Relaxed structures from a DFT study of the gas-phase silylation HfF4 + Si2H6 → Hf(SiH3)F3 + SiH3F

They can include metastable forms and fragments. Learned potentials proposed many of the starting structures.

A free molecule (3 F, 3 H, 1 Hf and 1 Si atoms, singlet), relaxed in ωB97X-D3(BJ):
8
pbc="F F F"
Hf 0.521 0.911 -0.87
F -0.919 2.044 -1.369
F 1.884 1.835 0.076
F 1.198 -0.09 -2.335
Si -0.515 -0.902 0.864
H -1.61 -1.694 0.232
H 0.524 -1.866 1.329
H -1.083 -0.238 2.073

The products' complex (4 F, 6 H, 1 Hf and 2 Si atoms, singlet), relaxed in ωB97X-D3(BJ):
13
pbc="F F F"
Hf 0.203 1.716 -0.128
F 0.584 1.119 -1.919
F -0.887 3.244 -0.4
F 1.461 -0.268 0.145
F 1.562 2.331 1.063
Si -1.666 0.119 1.057
H -2.254 0.703 2.298
H -2.804 -0.175 0.134
H -1.099 -1.214 1.442
Si 1.258 -1.637 -0.763
H 2.248 -1.556 -1.852
H -0.135 -1.631 -1.244
H 1.529 -2.75 0.167
